Relaxed structures: amorphous As45Si20Te35

A learned potential made each cell by melting and quenching, and DFT then relaxed it at 0 K.

A cell of the glass, with its volume free (As44Si20Te34), relaxed in r2SCAN+rVV10:
98
Lattice="14.3626 0 0 0 14.3626 0 0 0 14.3626" pbc="T T T"
Te 1.338 9.586 0.217
As 7.544 13.737 0.265
As 1.832 0.74 0.832
As 10.005 5.447 0.83
Te 11.533 9.897 0.94
As 4.261 3.373 1.149
Te 8.39 3.478 1.497
Si 3.903 14.168 1.684
Te 12.139 1.454 1.807
As 5.935 6.872 1.755
As 1.948 2.965 1.897
As 13.306 12.566 1.983
As 13.916 10.16 2.054
Te 7.144 12.336 2.46
Si 4.402 5.241 2.642
Si 0.769 13.921 2.648
Te 5.209 1.648 2.866
Te 10.983 3.828 2.891
Te 4.367 8.658 2.879
Te 2.207 6.737 2.983
Te 2.815 12.678 3.476
Te 13.604 5.239 3.657
As 13.612 1.043 3.925
Te 8.442 6.513 3.933
As 8.857 9.151 3.879
As 7.942 0.12 3.98
As 12.653 11.797 4.268
As 9.882 13.057 4.697
Te 4.808 4.683 5.07
As 10.941 8.463 5.098
Te 0.843 8.955 5.194
As 5.715 11.219 5.343
As 0.076 3.486 5.403
As 12.19 13.939 5.397
Si 2.845 6.196 5.515
Si 7.517 9.717 5.795
Te 0.46 11.664 5.787
Si 6.851 13.316 5.785
As 10.054 6.306 6.022
Te 8.036 2.568 6.185
As 3.245 8.457 6.192
As 4.977 0.166 6.56
Te 12.146 3.07 6.656
As 6.634 7.786 6.857
As 11.149 10.148 6.902
As 8.921 13.161 7.021
Te 1.388 5.151 7.241
Te 1.26 1.101 7.337
Si 8.911 10.806 7.33
Si 4.993 11.138 7.639
Si 6.474 1.508 7.793
Te 13.015 6.896 7.904
As 8.816 7.307 7.934
Te 2.511 11.134 8.304
Si 13.375 1.646 8.369
Si 2.469 8.593 8.443
Si 5.986 9.243 8.62
As 5.016 13.258 8.701
As 11.404 8.787 8.936
As 12.588 13.81 8.867
Te 7.79 5.245 9.216
Si 0.311 8.142 9.326
Te 4.882 2.817 9.378
As 13.421 10.175 9.403
As 7.219 14.205 9.43
Te 9.681 2.015 9.529
As 2.076 0.378 9.709
Te 8.019 10.329 9.7
Te 4.324 8.03 10.126
As 13.49 3.07 10.267
As 0.147 13.285 10.431
As 10.937 14.309 10.625
Si 5.797 1.018 10.961
Si 0.981 1.888 11.194
Si 9.109 5.232 11.363
As 11.44 5.679 11.364
Te 4.317 11.595 11.478
Te 0.794 7.081 11.576
Si 12.386 1.479 11.682
Si 9.085 2.936 11.829
Te 12.829 10.717 11.876
Te 2.671 3.513 12.209
As 4.111 14.136 12.2
As 10.696 7.886 12.313
As 6.818 8.262 12.527
As 14.243 0.239 12.556
Te 6.905 2.224 12.886
Si 13.932 8.752 13.012
Te 8.477 11.874 13.03
As 8.663 6.732 13.194
As 10.851 2.322 13.313
As 11.771 4.565 13.595
Te 4.973 6.79 13.661
As 4.748 10.943 14.012
Te 1.019 4.391 14.245
Si 5.197 13.303 14.238
As 12.225 7.628 14.275
As 7.081 10.049 14.289

A cell of the glass, with its volume free (As46Si20Te36), relaxed in r2SCAN+rVV10:
102
Lattice="14.5456 0 0 0 14.5456 0 0 0 14.5456" pbc="T T T"
Te 11.003 2.385 0.216
As 7.186 10.142 0.198
As 4.265 5.637 0.29
Te 7.96 4.634 0.647
Si 13.44 2.265 0.999
Si 5.607 3.804 1.057
Te 3.783 9.472 1.287
Si 1.764 4.05 1.634
As 12.72 11.625 1.599
Te 9.757 0.358 1.667
As 1.785 7.839 1.737
As 2.085 1.689 1.975
As 13.958 4.392 1.994
Te 12.261 9.108 2.124
As 13.728 0.344 2.374
As 3.129 5.861 2.545
Si 8.442 5.521 2.954
Te 4.418 0.548 3.124
Te 10.931 5.893 3.113
As 0.748 11.033 3.075
As 4.739 3.164 3.206
Te 7.106 7.66 3.257
Si 11.594 0.001 3.388
As 11.483 12.143 3.699
As 0.931 8.684 3.932
As 0.695 1.397 4.01
As 2.668 12.285 4.047
Si 14.471 3.648 4.235
Te 9.105 9.289 4.222
Te 6.73 13.297 4.227
As 8.429 3.666 4.428
As 4.239 10.424 4.425
As 13.722 12.074 4.824
As 1.439 5.409 4.89
Si 6.188 3.588 5.024
Te 11.118 1.341 5.425
As 2.761 8.845 5.614
As 11.104 6.063 5.732
Si 5.509 11.893 5.87
As 3.081 3.898 6.012
Te 5.087 5.655 5.954
Si 9.022 4.953 6.31
As 1.839 12.695 6.348
As 13.363 3.689 6.452
As 9.945 8.203 6.475
Te 13.441 10.066 6.491
Te 5.81 1.751 6.747
As 7.793 6.963 6.829
Si 1.419 10.391 6.871
As 0.146 5.83 6.992
Te 0.569 1.77 7.069
As 7.277 10.858 7.13
As 4.03 13.042 7.402
Te 11.724 13.913 7.567
Si 2.102 4.85 7.962
As 9.134 3.341 8.083
Te 5.611 9.53 8.645
Si 6.789 3.072 8.669
As 9.487 0.017 8.8
Te 7.357 12.898 8.801
Te 11.61 6.21 8.899
Si 3.92 11.347 9.106
Te 3.584 6.399 9.277
As 7.694 6.808 9.288
Te 1.728 10.077 9.343
Si 5.891 5.21 9.401
Te 1.459 3.004 9.589
Si 9.407 5.131 9.559
Te 13.039 12.561 9.877
Te 12.411 2.209 10.143
As 6.476 1.325 10.365
Te 1.838 13.834 10.555
As 11.741 9.676 10.724
As 4.27 12.905 10.906
As 14.503 4.934 10.982
Te 9.182 10.233 11.106
As 9.92 13.799 11.133
Si 12.225 14.478 11.221
As 11.954 7.222 11.314
As 4.756 2.62 11.731
Te 9.753 4.442 11.948
Te 8.487 1.34 12.032
Te 5.924 4.939 11.952
As 9.636 7.047 12.028
As 13.093 3.435 12.344
Si 0.769 13.071 12.714
Te 6.216 8.59 12.84
Te 1.205 6.167 12.874
Si 12.457 10.081 12.953
Si 4.195 11.819 13.04
As 3.776 9.416 13.189
Te 0.32 10.611 13.24
As 13.366 14.335 13.352
As 0.144 1.883 13.504
Si 9.266 9.888 13.62
Te 6.568 12.467 13.685
As 2.522 4.138 13.884
Te 10.907 11.859 14.082
Te 5.113 1.721 14.219
As 12.505 8.064 14.267
As 10.055 7.732 14.361
Te 2.625 13.258 14.445

A cell of the glass, with its volume free (As44Si20Te34), relaxed in r2SCAN+rVV10:
98
Lattice="14.3662 0 0 0 14.3662 0 0 0 14.3662" pbc="T T T"
As 0.254 10.521 0.292
Te 8.332 12.237 0.524
Te 0.909 14.294 0.464
Si 3.147 1.047 0.574
Si 5.728 5.253 0.624
Si 0.365 6.458 0.67
Te 0.244 3.907 0.911
Te 10.937 9.649 1.138
As 4.983 14 1.078
Te 9.701 6.169 1.297
As 3.583 5.678 1.604
Si 11.02 2.879 1.796
As 8.681 2.292 1.922
Si 13.32 9.602 2.024
As 5.504 1.946 2.125
As 10.135 13.254 2.175
Si 7.442 5.528 2.262
As 3.117 2.576 2.394
As 4.269 7.847 2.66
Te 12.665 1.231 2.806
As 11.405 4.961 2.874
Te 0.16 7.558 2.956
Te 6.878 7.871 2.957
Si 4.025 13.471 3.186
As 8.734 0.412 3.513
Te 2.47 11.496 3.536
As 7.77 3.678 3.766
Te 13.259 11.47 3.762
As 2.47 0.759 3.912
As 4.833 10.388 3.908
As 10.623 11.645 4.036
Si 10.83 0.902 4.51
Si 9.842 4.367 4.64
Te 5.959 12.694 4.627
As 3.468 7.262 4.925
Te 1.093 4.657 5.08
Te 5.165 5.343 5.472
As 11.317 13.334 5.787
As 11.088 2.752 5.93
As 4.636 9.156 6.05
Te 3.726 1.436 6.11
Te 9.249 6.283 6.184
Te 13.228 7.935 6.189
Te 14.198 0.894 6.609
Si 1.608 2.721 6.648
As 2.354 9.846 6.663
Si 0.549 6.255 7.01
Te 9.03 13.699 7.014
As 9.353 1.948 7.516
As 2.615 12.029 7.899
As 4.644 5.056 8.031
Te 6.037 2.784 8.152
As 9.974 4.86 8.241
As 5.014 12.793 8.153
As 13.765 4.607 8.315
Te 2.24 7.706 8.343
Te 13.153 11.761 8.31
As 13.153 9.102 8.59
Te 10.543 8.828 8.819
As 1.557 3.46 8.948
Te 6.232 10.602 8.933
Te 6.386 6.733 9.143
Te 0.809 0.928 9.23
Te 10.904 1.698 9.646
Si 10.973 6.486 9.702
Si 8.172 5.095 9.827
As 13.344 6.337 10.008
Si 3.024 11.661 10.212
As 7.644 13.634 10.181
As 4.226 13.691 10.395
As 6.994 3.171 10.603
As 4.381 9.742 10.586
Si 8.671 1.396 10.81
Si 13.476 11.797 10.827
Te 9.594 12.103 11
Te 9.53 6.104 11.709
As 12.926 13.966 11.723
As 1.272 11.611 11.811
Te 2.088 5.761 11.925
As 12.223 10.044 11.854
As 6.001 13.165 12.047
Si 13.915 5.526 12.137
As 1.014 14.047 12.235
Si 5.475 10.778 12.424
As 14.315 8.925 12.724
Te 6.026 6.635 12.834
Te 3.783 2.381 12.916
As 13.822 3.25 12.909
Te 7.389 9.096 12.977
As 9.067 1.239 13.144
Si 9.849 13.344 13.166
Te 11.091 3.054 13.547
As 12.927 7.058 13.653
Si 12.405 11.105 13.975
As 12.065 13.446 13.989
As 2.494 7.111 14.142
As 5.996 2.952 14.258
Te 3.899 11.13 14.265

A cell of the glass, with its volume free (As46Si20Te36), relaxed in r2SCAN+rVV10:
102
Lattice="14.5697 0 0 0 14.5697 0 0 0 14.5697" pbc="T T T"
Si 8.385 11.945 0.284
As 5.263 5.547 0.35
As 2.676 8.835 0.499
Si 3.342 4.047 0.557
Te 13.264 8.397 0.578
Te 5.931 12.164 0.733
Te 2.64 14.499 0.778
As 14.002 2.715 1.116
As 6.842 1.124 1.569
Si 0.887 5.76 1.655
Te 9.816 10.341 1.684
Te 4.611 7.62 1.795
As 9.3 1.109 2.015
As 13.275 4.911 2.017
As 0.865 8.1 2.043
As 12.474 1.114 2.335
As 11.295 12.434 2.268
As 2.55 4.461 2.778
As 1.16 2.392 2.873
As 6.207 13.692 2.883
Si 3.849 14.104 2.976
Te 14.381 13.925 3.074
Te 6.077 3.053 3.182
Te 9.922 5.134 3.395
As 8.144 7.045 3.507
Te 2.892 11.957 3.941
Te 9.692 13.837 3.853
Te 13.002 11.622 4.123
Te 6.293 9.914 4.264
As 12.078 2.449 4.381
Te 11.915 8.473 4.361
As 3.387 1.084 4.739
Si 14.383 2.919 4.788
Si 9.501 8.23 5.084
As 5.882 1.377 5.196
As 8.651 10.482 5.254
Te 0.173 5.344 5.581
As 7.144 6.161 5.621
Te 3.425 7.387 5.654
Te 8.732 2.363 5.76
As 10.672 5.016 5.936
Si 2.812 13.633 5.872
As 12.075 0.59 6.034
Si 5.824 8.136 6.004
As 12.557 6.674 6.272
As 0.467 13.819 6.375
As 0.765 1.714 6.629
Te 6.413 13.055 6.723
As 9.205 6.763 6.939
Te 0.987 9.969 6.939
As 9.777 0.396 7.018
As 6.01 3.083 7.013
Te 3.491 3.991 7.332
Si 7.575 10.87 7.346
As 11.223 12.181 7.615
As 4.009 12.955 7.825
Te 13.097 2.041 7.954
As 2.748 8.359 8.026
Te 6.067 9.137 8.352
As 12.04 9.867 8.454
As 6.286 1.395 8.789
As 0.48 13.636 8.897
Si 4.097 0.53 9.027
As 9.151 11.569 9.039
As 2.481 2.372 9.105
Si 0.787 11.264 9.112
Te 10.064 1.687 9.305
Si 12.752 13.013 9.334
Te 11.994 5.56 9.38
As 1.554 6.593 9.373
As 13.769 7.471 9.372
Te 7.291 5.018 9.858
Si 10.303 9.809 10.138
As 13.356 10.886 10.289
As 8.856 7.953 10.403
Si 5.965 2.961 10.537
Te 7.478 12.512 10.843
As 3.663 3.578 10.948
Te 2.48 10.46 10.853
Te 11.379 14.409 10.947
Te 13.734 3.645 11.157
Si 1.573 8.08 11.293
As 9.402 4.401 11.377
Te 4.046 14.132 11.395
As 10.428 6.648 11.85
As 13.819 7.843 11.805
Si 3.095 1.757 12.33
Te 7.175 1.727 12.4
Te 11.006 10.776 12.382
Te 0.617 1.448 12.456
Si 7.93 8.791 12.45
Te 5.436 8.928 12.541
As 4.793 6.393 12.62
Si 14.012 5.599 12.749
Si 8.52 11.037 12.69
Si 2.667 7.246 13.237
Te 8.165 4.009 13.649
As 1.519 5.303 13.964
Te 8.99 7.348 14.178
As 4.173 1.886 14.457
As 12.434 5.977 14.54
Te 9.643 14.119 14.457

A cell of the glass, with its volume free (As44Si20Te34), relaxed in r2SCAN+rVV10:
98
Lattice="14.3413 0 0 0 14.3413 0 0 0 14.3413" pbc="T T T"
Si 10.183 1.379 0.225
As 4.381 2.715 0.185
As 12.703 12.988 0.195
Te 7.72 13.357 0.354
As 11.501 6.838 0.741
As 7.6 7.812 0.679
As 13.769 9.544 0.718
As 10.276 10.479 0.716
Si 11.588 3.156 0.822
Te 1.516 11.235 1.01
Si 6.516 2.354 1.204
As 10.116 4.938 1.437
As 9.919 14.059 1.876
As 2.907 2.679 2.218
Te 2.132 5.255 2.193
Te 4.043 13.747 2.203
As 6.542 0.206 2.366
Te 13.24 2.102 2.456
Te 12.186 10.104 2.713
Te 7.222 10.532 2.84
Te 6.533 4.274 2.892
Te 9.254 1.766 3.525
As 12.564 5.069 3.826
As 4.676 2.745 3.977
As 9.29 7.372 4.14
As 0.652 5.597 4.324
Te 3.423 10.81 4.308
Si 11.634 1.73 4.37
Si 8.487 9.524 4.794
Si 5.869 10.974 4.945
As 10.078 11.255 5.051
Te 5.653 7.456 5.248
As 3.746 4.61 5.337
Te 11.741 7.274 5.275
Te 0.903 1.501 5.387
As 11.928 14.003 5.506
As 12.086 3.607 5.798
Te 6.488 13.335 5.752
Te 3.242 0.139 6.087
As 1.42 4.09 6.138
Te 0.28 9.519 6.138
Te 9.512 3.923 6.238
Si 9.474 6.415 6.327
As 6.828 9.423 6.543
Si 2.776 9.758 6.488
Si 8.762 12.577 6.539
As 9.935 0.268 6.858
As 5.334 3.665 6.975
As 3.687 7.562 6.964
Si 13.515 0.437 7.098
As 10.857 10.211 7.186
Si 4.035 1.854 7.789
As 0.272 12.835 7.912
Si 12.681 11.42 8.226
Te 8.573 7.165 8.406
Te 3.692 11.036 8.433
As 14.067 9.503 8.721
Te 8.882 11.228 8.663
As 12.304 7.716 8.813
Te 12.538 1.935 8.891
As 4.929 5.155 8.892
As 1.501 6.448 8.893
As 5.566 0.508 9.044
As 2.059 2.37 8.96
As 4.663 8.612 9.023
Si 10.786 0.056 9.06
As 7.391 2.241 9.164
Si 2.72 4.527 9.619
As 13.678 5.978 10.003
As 11.752 12.477 10.153
As 14.07 13.532 10.254
As 2.715 8.001 10.446
Te 8.925 0.715 10.696
Te 3.583 0.766 10.783
Te 6.047 3.779 10.942
As 11.949 8.945 11.019
Te 0.884 11.498 11.49
Te 10.147 5.099 11.623
As 6.435 6.513 11.649
As 9.618 8.326 11.745
As 13.645 7.395 12.039
Te 2.652 4.568 12.137
Si 3.99 6.717 12.06
Te 8.776 10.827 12.359
Te 5.086 13.248 12.698
Te 11.564 0.215 12.769
Si 12.14 5.878 13.027
Te 6.261 9.358 13.334
As 12.21 10.79 13.522
Te 1.409 0.78 13.569
Te 13.448 3.821 13.582
Si 0.55 12.759 13.628
As 8.116 2.305 13.705
Si 8.844 4.574 13.767
As 6.766 5.718 13.967
Si 3.833 0.386 14.238
Te 3.788 7.856 14.248
Si 9.819 8.277 14.157

A cell of the glass, with its volume free (As46Si20Te36), relaxed in r2SCAN+rVV10:
102
Lattice="14.4784 0 0 0 14.4784 0 0 0 14.4784" pbc="T T T"
As 11.065 0.112 0.29
Te 8.101 11.831 0.386
As 4.945 5.387 0.53
As 10.396 7.082 0.518
Te 2.343 5.922 0.816
As 12.834 7.441 0.905
Si 2.915 8.371 0.879
Te 3.01 13.91 0.881
Te 0.953 2.624 1.11
Te 1.113 10.146 1.119
As 6.17 0.837 1.659
Te 8.652 1.631 1.879
As 3.215 1.762 2.134
As 13.275 5.321 2.091
Te 9.5 5.369 2.306
As 4.247 12.176 2.469
Te 4.714 8.732 2.635
Te 11.927 12.083 2.659
As 7.912 7.3 3.149
As 11.533 8.595 3.547
As 0.99 13.648 3.47
Te 12.384 1.941 3.633
Si 0.38 2.569 3.583
As 3.999 4.446 3.741
As 0.368 6.537 3.718
As 1.283 10.156 3.746
Te 6.033 13.636 3.749
Si 12.489 6.463 4.006
As 6.405 3.919 4.326
Si 4.463 6.771 4.273
Si 13.673 11.262 4.342
As 2.107 1.131 4.373
As 8.413 10.44 4.367
As 2.678 12.108 4.382
Si 12.148 13.972 4.376
As 9.461 8.246 4.842
Si 0.691 4.513 4.934
As 6.686 6.295 5.074
As 9.846 14.149 5.086
As 9.983 3.753 5.588
As 14.079 13.258 5.585
As 2.863 3.871 5.805
Te 12.648 9.475 5.769
Te 6.343 9.783 5.84
Si 11.766 5.322 5.911
Te 2.927 7.65 6.08
Te 9.531 11.843 6.253
Te 6.57 2.871 6.747
As 13.814 4.614 6.912
As 13.319 2.214 7.2
Si 10.976 2.561 7.373
As 8.524 4.683 7.438
As 3.765 5.524 7.422
Te 9.856 0.347 7.632
Te 10.804 6.944 7.65
As 7.4 8.474 7.932
Te 5.859 13.082 8.031
Te 2.225 1.093 8.082
Te 2.18 11.52 8.215
Te 0.043 8.314 8.422
As 12.557 11.417 8.632
Si 3.537 13.596 8.839
As 1.939 4.939 9.034
Te 5.197 8.91 9.247
As 9.943 3.558 9.281
Te 9.066 9.935 9.425
Si 0.145 12.305 9.514
As 11.593 5.404 9.674
Si 0.572 0.187 9.786
Te 13.381 2.081 9.844
Si 5.679 11.295 9.865
Si 13.255 9.644 10.145
Te 1.795 7.185 10.29
Te 11.427 12.973 10.446
As 5.147 5.841 10.949
Te 7.312 4.354 11.01
As 7.746 11.55 10.981
As 4.092 14.05 11.127
Te 3.272 4.03 11.238
As 10.203 6.846 11.177
As 3.807 11.617 11.321
As 0.259 10.957 11.526
Si 12.07 8.296 11.753
Te 1.712 0.224 12.057
Si 12.742 11.924 12.336
As 7.712 0.497 12.602
As 10.789 1.724 12.895
Te 13.944 7.001 12.962
Si 6.992 10.384 12.951
Si 5.213 6.909 13.115
As 3.592 8.689 13.116
As 9.595 13.349 13.149
Te 12.298 3.878 13.187
Si 10.334 5.499 13.173
Te 11.301 10.088 13.443
As 8.122 4.538 13.516
Te 7.493 7.989 13.47
As 4.734 10.858 13.491
Si 8.7 2.247 13.888
Te 4.803 3.056 13.887
Te 13.456 13.741 13.896
As 6.243 13.727 14.2
